Relaxed point defects in Nb5C2 (C2/c)

Each is one defect in a periodic cell, named by the atoms that it adds and removes. Nearby atoms may have rearranged, and its site needn't be the most stable one. Unless it was free, the lattice is the bulk crystal's, which may come from another functional.

One interstitial H atom (C12HNb30), relaxed in r2SCAN with the lattice free:
43
Lattice="-1.7034 5.4881 5.4595 1.8132 8.2514 16.3566 8.6641 2.7535 -5.4591" pbc="T T T"
Nb 8.252 3.321 -4.106
Nb 4.437 3.266 -0.846
Nb 8.527 4.981 -0.454
Nb 5.404 6.021 0.441
C 4.509 4.131 1.146
Nb 0.711 3.279 2.276
Nb 7.658 6.04 2.27
Nb 4.545 4.974 3.166
Nb 1.68 6.01 3.563
C 3.658 6.865 3.867
Nb 5.675 7.68 4.098
C 0.748 4.116 4.295
C 7.698 6.871 4.292
Nb 3.672 5.998 5.863
Nb 0.823 4.98 6.289
Nb 7.769 7.735 6.285
Nb 4.841 8.832 6.806
C -0.096 6.878 7.029
C 6.853 9.64 7.023
Nb 1.882 7.718 7.345
Nb 8.825 10.479 7.334
H 4.087 7.117 7.565
Nb -0.034 6.012 9.015
Nb 6.921 8.774 9.011
C 1.939 6.859 9.335
C 8.893 9.617 9.322
Nb 3.962 7.681 9.581
Nb 1.017 8.753 10.065
Nb 7.969 11.515 10.062
Nb 5.099 10.468 10.45
C 1.091 9.614 12.062
C 8.04 12.377 12.056
Nb 3.116 8.808 12.266
C 5.128 9.643 12.473
Nb 7.105 10.485 12.782
Nb 4.239 11.519 13.181
Nb 1.129 10.451 14.082
Nb 8.083 13.217 14.075
C 4.285 12.365 15.206
Nb 3.391 10.473 15.912
Nb 0.264 11.511 16.804
Nb 4.354 13.23 17.202
Nb 0.539 13.177 20.461
